Relaxed surfaces of VZn (Cmme)

Miller indices refer to the conventional cell with roughly a = 3.2 Å, b = 4.1 Å, c = 8.4 Å. A slab's termination, or an adsorbate's site, needn't be the most stable one. Unless it was free, the lattice is the bulk crystal's, which may come from another functional.

A (001) slab (4 V and 4 Zn atoms), relaxed in r2SCAN:
8
Lattice="2.568 0 0 -0.5978 2.4974 0 0 0 29.2514" pbc="T T F"
Zn 1.777 0.624 7.274
V 0.194 1.873 9.404
V 1.777 0.624 11.425
Zn 0.194 1.873 13.558
Zn 1.777 0.624 15.693
V 0.194 1.873 17.826
V 1.777 0.624 19.848
Zn 0.194 1.873 21.977

A (001) slab with O added as an adsorbate (1 O, 24 V and 24 Zn atoms), relaxed in r2SCAN with the first 24 atoms held:
49
Lattice="-3.7636 4.9949 0 -3.9404 -4.9949 0 0 0 29.2514" pbc="T T F"
Zn -5.33 -1.873 6.024
Zn -2.762 -1.873 6.024
Zn -5.927 0.624 6.024
Zn -3.359 0.624 6.024
Zn -0.791 0.624 6.024
Zn -3.957 3.122 6.024
V -3.747 -3.122 8.154
V -6.913 -0.624 8.154
V -4.345 -0.624 8.154
V -1.777 -0.624 8.154
V -4.942 1.873 8.154
V -2.374 1.873 8.154
V -5.33 -1.873 10.175
V -2.762 -1.873 10.175
V -5.927 0.624 10.175
V -3.359 0.624 10.175
V -0.791 0.624 10.175
V -3.957 3.122 10.175
Zn -3.747 -3.122 12.308
Zn -6.913 -0.624 12.308
Zn -4.345 -0.624 12.308
Zn -1.777 -0.624 12.308
Zn -4.942 1.873 12.308
Zn -2.374 1.873 12.308
Zn -2.753 -1.883 14.442
Zn -5.914 0.619 14.449
Zn -3.349 0.612 14.449
Zn -0.779 0.623 14.442
Zn -3.946 3.112 14.435
Zn -5.317 -1.875 14.451
V -3.712 -3.141 16.57
V -6.909 -0.641 16.572
V -4.351 -0.618 16.591
V -1.769 -0.631 16.561
V -4.915 1.874 16.58
V -2.363 1.868 16.574
V -5.33 -1.876 18.548
V -2.736 -1.881 18.539
V -0.777 0.607 18.556
V -3.954 3.114 18.556
V -5.93 0.642 18.739
V -3.325 0.608 18.669
Zn -3.687 -3.093 20.65
Zn -4.396 -0.721 20.7
Zn -2.246 1.918 20.687
Zn -6.916 -0.588 20.787
Zn -1.876 -0.627 20.782
Zn -4.867 1.795 20.799
O -4.279 3.365 21.772
